Relaxed structures: Fm-3m HfN(100) on Fm-3m MgO(100)

4 cells of HfN(100) on 5 of MgO(100), with [01-1] along [01-3]; the film is strained by +3.6% and +3.6% in the plane and −1.0% along its normal. The learned potential PET-MAD placed the film on the substrate, for up to three pairs of terminations. DFT then relaxed up to 6 Å on each side of the interface, with the rest of the substrate held and the rest of the film rigid, and the same atoms of each slab alone.

The strained slab of Fm-3m HfN(100) alone (24 Hf and 24 N atoms), relaxed in r2SCAN+rVV10:
48
Lattice="2.9591 5.9181 0 -5.9181 2.9591 0 0 0 25.6" pbc="T T F"
N -0.275 1.459 7.185
N -3.234 2.938 7.185
N 1.205 4.418 7.185
N -1.754 5.897 7.185
Hf -1.014 3.678 7.351
Hf -3.974 5.158 7.351
Hf 0.465 6.637 7.351
Hf -2.494 8.117 7.351
N -1.014 3.678 9.43
N -3.973 5.158 9.43
N 0.465 6.637 9.43
N -2.494 8.117 9.43
Hf -0.275 1.459 9.497
Hf -3.234 2.938 9.497
Hf 1.205 4.418 9.497
Hf -1.754 5.898 9.497
N -0.274 1.459 11.733
N -3.233 2.939 11.733
Hf -1.014 3.679 11.657
N 1.205 4.418 11.733
Hf -3.973 5.158 11.657
N -1.754 5.898 11.733
Hf 0.466 6.637 11.657
Hf -2.494 8.117 11.657
Hf -0.274 1.459 13.911
Hf -3.233 2.939 13.911
N -1.014 3.679 13.911
Hf 1.205 4.418 13.911
N -3.973 5.158 13.911
Hf -1.754 5.898 13.911
N 0.466 6.638 13.911
N -2.494 8.117 13.911
Hf -1.015 3.678 16.14
Hf -3.974 5.157 16.14
Hf 0.465 6.637 16.14
Hf -2.495 8.116 16.14
N -0.273 1.457 16.167
N -3.232 2.937 16.167
N 1.206 4.416 16.167
N -1.753 5.896 16.167
Hf -0.273 1.458 18.269
Hf -3.232 2.937 18.269
Hf 1.207 4.417 18.269
Hf -1.753 5.896 18.269
N -1.012 3.676 18.44
N -3.971 5.156 18.44
N 0.467 6.636 18.44
N -2.492 8.115 18.44
